Relaxed structures: F-43m ZnS(100) on Pnma YScO3(100)

6 cells of ZnS(100) on 2 of YScO3(100), with [010] along [001]; the film is strained by +0.9% and −2.1% in the plane and +0.8% along its normal. The learned potential PET-MAD placed the film on the substrate, for up to three pairs of terminations. DFT then relaxed up to 6 Å on each side of the interface, with the rest of the substrate held and the rest of the film rigid, and the same atoms of each slab alone.

The interface (84 O, 42 S, 28 Sc, 28 Y and 42 Zn atoms), relaxed in r2SCAN+rVV10:
224
Lattice="5.4169 0 0 0 15.7767 0 0 0 51.2" pbc="T T F"
O 3.432 0.138 6.783
O 3.432 3.809 6.782
O 3.432 8.026 6.783
O 3.432 11.697 6.782
O 0.574 1.974 7.23
O 0.574 9.863 7.23
Y 2.796 5.918 7.456
Y 2.796 13.806 7.456
Sc 5.248 0.116 7.639
Sc 5.247 3.831 7.638
Sc 5.248 8.004 7.639
Sc 5.247 11.719 7.638
Y 2.654 1.975 7.793
O 4.911 5.918 7.793
Y 2.654 9.864 7.793
O 4.911 13.807 7.793
O 1.573 4.487 8.738
O 1.574 7.346 8.738
O 1.573 12.375 8.738
O 1.574 15.235 8.738
O 4.4 0.506 9.387
O 4.399 3.435 9.385
O 4.4 8.395 9.387
O 4.399 11.324 9.385
O 1.989 1.973 10.06
Y 0.148 5.917 10.054
O 1.989 9.861 10.06
Y 0.148 13.806 10.054
Sc 2.673 0.02 10.423
Sc 2.672 3.925 10.424
Sc 2.673 7.908 10.423
Sc 2.672 11.813 10.424
O 3.386 5.917 10.67
O 3.386 13.805 10.67
Y 5.303 1.973 10.814
Y 5.303 9.861 10.814
O 1.044 4.484 11.568
O 1.046 7.349 11.569
O 1.044 12.373 11.568
O 1.046 15.237 11.569
O 3.734 0.532 12.18
O 3.734 3.413 12.18
O 3.734 8.42 12.18
O 3.734 11.301 12.18
Y 2.606 5.916 12.918
Y 2.606 13.805 12.918
O 0.702 1.972 12.955
O 0.702 9.86 12.955
Sc 0 0 13.281
Sc 0 3.944 13.281
Sc 0 7.888 13.281
Sc 0 11.832 13.281
Y 2.811 1.972 13.645
O 4.715 5.916 13.607
Y 2.811 9.86 13.645
O 4.715 13.805 13.607
O 1.683 4.476 14.383
O 1.683 7.357 14.383
O 1.683 12.364 14.383
O 1.683 15.245 14.383
O 4.392 0.532 15.037
O 4.392 3.413 15.037
O 4.392 8.42 15.037
O 4.392 11.301 15.037
O 2.006 1.972 15.813
Y 0.102 5.916 15.775
O 2.006 9.86 15.813
Y 0.102 13.805 15.775
Sc 2.708 0 16.139
Sc 2.708 3.944 16.139
Sc 2.708 7.888 16.139
Sc 2.708 11.832 16.139
Y 5.314 1.972 16.503
O 3.41 5.916 16.465
Y 5.314 9.86 16.503
O 3.41 13.805 16.465
O 1.025 4.476 17.24
O 1.025 7.357 17.24
O 1.025 12.364 17.24
O 1.025 15.245 17.24
O 3.734 0.532 17.895
O 3.734 3.413 17.895
O 3.734 8.42 17.895
O 3.734 11.301 17.895
Y 2.606 5.916 18.632
Y 2.606 13.805 18.632
O 0.702 1.972 18.67
O 0.702 9.86 18.67
Sc 0 0 18.996
Sc 0 3.944 18.996
Sc 0 7.888 18.996
Sc 0 11.832 18.996
O 4.715 5.916 19.322
O 4.715 13.805 19.322
Y 2.811 1.972 19.36
Y 2.811 9.86 19.36
O 1.683 4.476 20.098
O 1.683 7.357 20.098
O 1.683 12.364 20.098
O 1.683 15.245 20.098
O 4.361 0.528 20.726
O 4.362 3.383 20.711
O 4.382 8.443 20.713
O 4.407 11.315 20.76
O 2.012 1.967 21.543
Y 0.101 5.958 21.455
Y 0.117 13.774 21.482
O 2.032 9.875 21.603
Sc 2.711 3.934 21.814
Sc 2.726 7.897 21.821
Sc 2.726 0.004 21.876
Sc 2.756 11.836 21.887
O 3.387 5.91 22.085
Y 5.296 1.957 22.192
O 3.421 13.819 22.243
Y 5.289 9.832 22.286
O 0.963 4.438 22.826
O 1.015 7.409 22.898
O 0.953 15.334 22.852
O 1.083 12.364 23.006
O 3.848 8.387 23.524
O 3.789 0.607 23.615
O 3.71 3.414 23.598
O 3.888 11.284 23.591
Y 2.69 5.952 24.251
O 0.588 2.019 24.401
Sc 0.032 4.075 24.539
Y 2.796 13.754 24.472
O 0.54 9.828 24.554
Sc 0.1 15.725 24.598
Sc 0.132 7.742 24.753
Sc 0.159 11.9 24.75
O 4.74 5.9 24.861
Y 2.689 9.703 24.912
Y 2.626 2.069 25.03
O 4.89 13.824 24.973
O 1.968 7.605 25.417
O 1.787 4.301 25.47
O 1.967 15.62 25.474
O 2.1 11.92 25.556
Zn 1.663 5.024 27.276
Zn 2.053 11.309 27.416
Zn 1.591 15.451 27.383
S 3.064 9.311 27.749
S 0.087 1.207 27.823
S 0.208 6.563 27.868
S 3.204 3.568 27.955
S 0.036 11.99 27.971
S 3.082 14.047 28.082
Zn 1.656 7.873 29.115
Zn 1.595 2.458 29.256
Zn 4.391 5.166 29.27
Zn 4.401 10.451 29.306
Zn 4.296 15.611 29.314
Zn 1.532 13.054 29.493
S 2.949 1.175 30.645
S 0.3 3.819 30.631
S 2.966 6.502 30.551
S 0.294 9.08 30.603
S 2.949 11.665 30.707
S 0.219 14.395 30.756
Zn 4.327 2.517 31.98
Zn 1.648 5.175 31.968
Zn 4.327 7.768 31.963
Zn 1.589 10.364 32.025
Zn 4.291 13.002 32.026
Zn 1.634 15.678 32.042
S 0.262 1.197 33.352
S 2.97 3.827 33.352
S 0.262 6.456 33.352
S 2.97 9.086 33.352
S 0.262 11.715 33.352
S 2.97 14.345 33.352
Zn 1.616 2.512 34.706
Zn 4.324 5.142 34.706
Zn 1.616 7.771 34.706
Zn 4.324 10.4 34.706
Zn 1.616 13.03 34.706
Zn 4.324 15.659 34.706
S 2.97 1.197 36.06
S 0.262 3.827 36.06
S 2.97 6.456 36.06
S 0.262 9.086 36.06
S 2.97 11.715 36.06
S 0.262 14.345 36.06
Zn 4.324 2.512 37.414
Zn 1.616 5.142 37.414
Zn 4.324 7.771 37.414
Zn 1.616 10.4 37.414
Zn 4.324 13.03 37.414
Zn 1.616 15.659 37.414
S 0.262 1.197 38.768
S 2.97 3.827 38.768
S 0.262 6.456 38.768
S 2.97 9.086 38.768
S 0.262 11.715 38.768
S 2.97 14.345 38.768
Zn 1.615 2.513 40.1
Zn 4.324 5.142 40.122
Zn 1.615 7.772 40.1
Zn 4.324 10.401 40.122
Zn 1.615 13.031 40.1
Zn 4.324 15.66 40.122
S 2.96 1.213 41.47
S 0.27 3.813 41.471
S 2.96 6.471 41.47
S 0.27 9.072 41.471
S 2.96 11.73 41.47
S 0.27 14.331 41.471
Zn 4.321 2.515 42.841
Zn 1.614 5.144 42.822
Zn 4.321 7.774 42.841
Zn 1.614 10.403 42.822
Zn 4.321 13.033 42.841
Zn 1.614 15.661 42.822
S 0.114 1.042 44.229
S 3.119 3.991 44.231
S 0.114 6.301 44.229
S 3.119 9.25 44.231
S 0.114 11.56 44.229
S 3.119 14.509 44.231
Zn 1.617 2.517 44.439
Zn 1.617 7.775 44.439
Zn 1.617 13.034 44.439

The strained slab of F-43m ZnS(100) alone (42 S and 42 Zn atoms), relaxed in r2SCAN+rVV10:
84
Lattice="5.4169 0 0 0 15.7767 0 0 0 30.24" pbc="T T F"
Zn 1.619 5.142 6.741
Zn 1.619 10.402 6.742
Zn 1.618 15.66 6.741
S 0.118 1.361 6.948
S 3.125 3.668 6.946
S 0.119 6.619 6.948
S 3.124 8.926 6.945
S 0.118 11.878 6.948
S 3.123 14.186 6.946
Zn 4.331 5.142 8.334
Zn 4.33 10.4 8.333
Zn 4.33 15.66 8.334
Zn 1.624 2.512 8.354
Zn 1.624 7.771 8.354
Zn 1.624 13.03 8.354
S 2.969 1.183 9.712
S 0.275 3.841 9.71
S 2.968 6.441 9.712
S 0.275 9.1 9.711
S 2.968 11.7 9.711
S 0.275 14.359 9.711
Zn 4.331 2.512 11.051
Zn 1.622 5.141 11.072
Zn 4.331 7.771 11.051
Zn 1.622 10.4 11.072
Zn 4.33 13.03 11.051
Zn 1.622 15.659 11.072
S 0.266 1.196 12.413
S 2.974 3.825 12.413
S 0.266 6.454 12.413
S 2.974 9.084 12.413
S 0.266 11.713 12.413
S 2.974 14.343 12.413
Zn 1.62 2.51 13.767
Zn 4.328 5.14 13.767
Zn 1.62 7.769 13.767
Zn 4.328 10.399 13.767
Zn 1.62 13.028 13.767
Zn 4.328 15.658 13.767
S 2.974 1.196 15.12
S 0.266 3.825 15.12
S 2.974 6.454 15.12
S 0.266 9.084 15.12
S 2.974 11.713 15.12
S 0.266 14.343 15.12
Zn 4.328 2.51 16.474
Zn 1.62 5.14 16.474
Zn 4.328 7.769 16.474
Zn 1.62 10.399 16.474
Zn 4.328 13.028 16.474
Zn 1.62 15.658 16.474
S 0.266 1.196 17.828
S 2.974 3.825 17.828
S 0.266 6.454 17.828
S 2.974 9.084 17.828
S 0.266 11.713 17.828
S 2.974 14.343 17.828
Zn 1.619 2.511 19.161
Zn 4.328 5.14 19.182
Zn 1.619 7.77 19.161
Zn 4.328 10.399 19.182
Zn 1.619 13.029 19.161
Zn 4.328 15.658 19.182
S 2.964 1.211 20.531
S 0.274 3.811 20.531
S 2.964 6.47 20.531
S 0.274 9.07 20.531
S 2.964 11.728 20.531
S 0.274 14.329 20.531
Zn 4.325 2.513 21.902
Zn 1.618 5.142 21.883
Zn 4.325 7.772 21.902
Zn 1.618 10.401 21.883
Zn 4.325 13.031 21.902
Zn 1.618 15.66 21.883
S 0.118 1.04 23.29
S 3.123 3.989 23.292
S 0.118 6.299 23.29
S 3.123 9.248 23.292
S 0.118 11.558 23.29
S 3.123 14.507 23.292
Zn 1.621 2.515 23.499
Zn 1.621 7.774 23.499
Zn 1.621 13.032 23.499

The interface (84 O, 42 S, 28 Sc, 28 Y and 42 Zn atoms), relaxed in r2SCAN+rVV10:
224
Lattice="5.4169 0 0 0 15.7767 0 0 0 53.76" pbc="T T F"
O 3.432 0.138 7.297
O 3.432 3.809 7.296
O 3.432 8.026 7.297
O 3.432 11.697 7.296
O 0.574 1.974 7.744
O 0.574 9.863 7.744
Y 2.796 5.918 7.97
Y 2.796 13.806 7.97
Sc 5.248 0.116 8.153
Sc 5.247 3.831 8.152
Sc 5.248 8.004 8.153
Sc 5.247 11.719 8.152
Y 2.654 1.975 8.307
O 4.911 5.918 8.307
Y 2.654 9.864 8.307
O 4.911 13.807 8.307
O 1.573 4.487 9.252
O 1.574 7.346 9.252
O 1.573 12.375 9.252
O 1.574 15.235 9.252
O 4.4 0.506 9.901
O 4.399 3.435 9.899
O 4.4 8.395 9.901
O 4.399 11.324 9.899
O 1.989 1.973 10.574
Y 0.148 5.917 10.568
O 1.989 9.861 10.574
Y 0.148 13.806 10.568
Sc 2.673 0.02 10.937
Sc 2.672 3.925 10.937
Sc 2.673 7.908 10.937
Sc 2.672 11.813 10.937
O 3.386 5.917 11.184
O 3.386 13.805 11.184
Y 5.303 1.973 11.328
Y 5.303 9.861 11.328
O 1.044 4.484 12.082
O 1.046 7.349 12.083
O 1.044 12.373 12.082
O 1.046 15.237 12.083
O 3.734 0.532 12.694
O 3.734 3.413 12.694
O 3.734 8.42 12.694
O 3.734 11.301 12.694
Y 2.606 5.916 13.431
Y 2.606 13.805 13.431
O 0.702 1.972 13.469
O 0.702 9.86 13.469
Sc 0 0 13.795
Sc 0 3.944 13.795
Sc 0 7.888 13.795
Sc 0 11.832 13.795
O 4.715 5.916 14.121
O 4.715 13.805 14.121
Y 2.811 1.972 14.159
Y 2.811 9.86 14.159
O 1.683 4.476 14.897
O 1.683 7.357 14.897
O 1.683 12.364 14.897
O 1.683 15.245 14.897
O 4.392 0.532 15.551
O 4.392 3.413 15.551
O 4.392 8.42 15.551
O 4.392 11.301 15.551
O 2.006 1.972 16.327
Y 0.102 5.916 16.289
O 2.006 9.86 16.327
Y 0.102 13.805 16.289
Sc 2.708 0 16.653
Sc 2.708 3.944 16.653
Sc 2.708 7.888 16.653
Sc 2.708 11.832 16.653
Y 5.314 1.972 17.017
O 3.41 5.916 16.979
Y 5.314 9.86 17.017
O 3.41 13.805 16.979
O 1.025 4.476 17.754
O 1.025 7.357 17.754
O 1.025 12.364 17.754
O 1.025 15.245 17.754
O 3.734 0.532 18.408
O 3.734 3.413 18.408
O 3.734 8.42 18.408
O 3.734 11.301 18.408
Y 2.606 5.916 19.146
Y 2.606 13.805 19.146
O 0.702 1.972 19.184
O 0.702 9.86 19.184
Sc 0 0 19.51
Sc 0 3.944 19.51
Sc 0 7.888 19.51
Sc 0 11.832 19.51
O 4.715 5.916 19.836
O 4.715 13.805 19.836
Y 2.811 1.972 19.874
Y 2.811 9.86 19.874
O 1.683 4.476 20.612
O 1.683 7.357 20.612
O 1.683 12.364 20.612
O 1.683 15.245 20.612
O 4.349 0.547 21.196
O 4.369 11.278 21.222
O 4.401 3.457 21.283
O 4.405 8.38 21.271
O 2.055 2.013 22.029
Y 0.093 5.937 21.986
O 2.042 9.84 22.095
Y 0.084 13.814 22.051
Sc 2.726 11.854 22.342
Sc 2.726 0.004 22.355
Sc 2.715 3.96 22.361
Sc 2.728 7.869 22.383
Y 5.349 1.919 22.642
O 3.409 5.909 22.711
Y 5.303 9.878 22.734
O 3.335 13.824 22.701
O 0.946 15.461 23.288
O 1.01 12.258 23.366
O 1.006 4.515 23.494
O 1.05 7.322 23.503
O 3.788 0.64 24.063
O 3.793 8.406 24.102
O 3.838 11.297 24.063
O 3.605 3.555 24.249
O 0.637 2.055 24.734
Y 2.609 5.79 24.897
O 0.602 9.821 24.9
Y 2.776 13.791 25.011
O 4.96 13.886 25.01
Sc 0.127 0.003 25.104
Sc 5.394 4.014 25.16
Sc 0.025 7.762 25.207
Sc 0.152 11.927 25.167
Y 2.677 9.937 25.343
Y 2.631 1.922 25.459
O 4.664 5.898 25.567
O 1.951 11.973 26.016
O 1.912 15.58 26.039
O 1.837 7.46 26.229
O 1.611 4.181 26.449
S 4.717 2.081 27.279
S 4.37 8.952 27.379
S 4.388 12.989 27.462
Zn 2.708 7.493 27.87
Zn 0.683 3.898 28.134
Zn 0.252 14.15 28.8
Zn 3.493 1.552 29.006
Zn 3.384 11.932 29.054
Zn 0.185 9.029 29.182
S 4.64 5.22 29.616
S 1.83 2.693 29.939
S 1.861 7.808 29.99
S 4.631 15.716 30.145
S 1.801 13.134 30.155
S 4.494 10.528 30.433
Zn 3.344 4.046 31.166
Zn 0.445 6.285 31.224
Zn 0.562 1.4 31.404
Zn 3.147 9.011 31.535
Zn 3.192 14.493 31.461
Zn 0.537 11.855 31.601
S 4.542 2.656 32.707
S 1.909 5.202 32.68
S 4.644 7.74 32.721
S 1.838 0.016 32.769
S 1.875 10.455 32.813
S 4.529 13.167 32.818
Zn 3.221 1.281 34.108
Zn 0.513 3.911 34.108
Zn 3.221 6.54 34.108
Zn 0.513 9.17 34.108
Zn 3.221 11.799 34.108
Zn 0.513 14.429 34.108
S 1.867 2.596 35.462
S 4.575 5.225 35.462
S 1.867 7.855 35.462
S 4.575 10.484 35.462
S 1.867 13.114 35.462
S 4.575 15.743 35.462
Zn 0.513 1.281 36.816
Zn 3.221 3.911 36.816
Zn 0.513 6.54 36.816
Zn 3.221 9.17 36.816
Zn 0.513 11.799 36.816
Zn 3.221 14.429 36.816
S 4.575 2.596 38.17
S 1.867 5.225 38.17
S 4.575 7.855 38.17
S 1.867 10.484 38.17
S 4.575 13.114 38.17
S 1.867 15.743 38.17
Zn 3.221 1.281 39.524
Zn 0.513 3.911 39.524
Zn 3.221 6.54 39.524
Zn 0.513 9.17 39.524
Zn 3.221 11.799 39.524
Zn 0.513 14.429 39.524
S 1.867 2.597 40.861
S 4.575 5.225 40.889
S 1.867 7.856 40.861
S 4.575 10.484 40.889
S 1.867 13.114 40.861
S 4.575 15.743 40.889
Zn 0.53 1.298 42.227
Zn 3.2 3.897 42.228
Zn 0.53 6.557 42.227
Zn 3.2 9.156 42.228
Zn 0.53 11.816 42.227
Zn 3.2 14.415 42.228
S 4.577 2.599 43.581
S 1.866 5.229 43.602
S 4.577 7.858 43.581
S 1.866 10.488 43.602
S 4.577 13.117 43.581
S 1.866 15.747 43.602
Zn 3.536 0.973 44.866
Zn 0.199 4.231 44.87
Zn 3.536 6.232 44.866
Zn 0.199 9.49 44.87
Zn 3.536 11.491 44.866
Zn 0.199 14.749 44.87
S 4.569 5.227 46.481
S 4.569 10.485 46.481
S 4.569 15.744 46.481

The strained slab of F-43m ZnS(100) alone (42 S and 42 Zn atoms), relaxed in r2SCAN+rVV10:
84
Lattice="5.4169 0 0 0 15.7767 0 0 0 33.6" pbc="T T F"
S 4.577 2.614 7.119
S 4.576 7.875 7.118
S 4.578 13.132 7.119
Zn 3.55 1.615 8.745
Zn 0.195 3.603 8.746
Zn 3.551 6.874 8.744
Zn 0.196 8.862 8.745
Zn 3.551 12.132 8.745
Zn 0.196 14.121 8.746
S 1.872 2.608 10.016
S 4.58 5.239 10.042
S 1.872 7.867 10.015
S 4.581 10.498 10.042
S 1.872 13.126 10.016
S 4.58 15.757 10.042
Zn 0.538 1.28 11.393
Zn 3.204 3.939 11.392
Zn 0.538 6.539 11.393
Zn 3.204 9.198 11.392
Zn 0.539 11.798 11.393
Zn 3.204 14.457 11.392
S 4.579 2.608 12.731
S 4.579 7.867 12.731
S 4.579 13.126 12.731
S 1.871 5.238 12.753
S 1.871 10.496 12.754
S 1.871 15.755 12.754
Zn 3.224 1.294 14.092
Zn 0.516 3.923 14.092
Zn 3.224 6.552 14.092
Zn 0.516 9.182 14.092
Zn 3.224 11.811 14.092
Zn 0.516 14.441 14.092
S 1.87 2.608 15.446
S 4.579 5.238 15.446
S 1.87 7.867 15.446
S 4.579 10.497 15.446
S 1.87 13.126 15.446
S 4.579 15.755 15.446
Zn 0.516 1.294 16.8
Zn 3.224 3.923 16.8
Zn 0.516 6.552 16.8
Zn 3.224 9.182 16.8
Zn 0.516 11.811 16.8
Zn 3.224 14.441 16.8
S 4.579 2.608 18.154
S 1.87 5.238 18.154
S 4.579 7.867 18.154
S 1.87 10.497 18.154
S 4.579 13.126 18.154
S 1.87 15.755 18.154
Zn 3.224 1.294 19.508
Zn 0.516 3.923 19.508
Zn 3.224 6.552 19.508
Zn 0.516 9.182 19.508
Zn 3.224 11.811 19.508
Zn 0.516 14.441 19.508
S 1.871 2.609 20.846
S 1.871 7.868 20.846
S 1.871 13.127 20.846
S 4.579 5.238 20.873
S 4.579 10.496 20.873
S 4.579 15.755 20.873
Zn 0.533 1.311 22.211
Zn 3.204 3.909 22.212
Zn 0.533 6.569 22.211
Zn 3.204 9.168 22.212
Zn 0.533 11.828 22.211
Zn 3.204 14.427 22.212
S 4.581 2.611 23.565
S 1.869 5.241 23.586
S 4.581 7.87 23.565
S 1.869 10.5 23.586
S 4.581 13.129 23.565
S 1.869 15.759 23.586
Zn 3.54 0.985 24.85
Zn 3.54 6.244 24.85
Zn 3.54 11.503 24.85
Zn 0.203 4.243 24.854
Zn 0.203 9.502 24.854
Zn 0.203 14.761 24.854
S 4.573 5.239 26.465
S 4.573 10.498 26.465
S 4.573 15.757 26.465
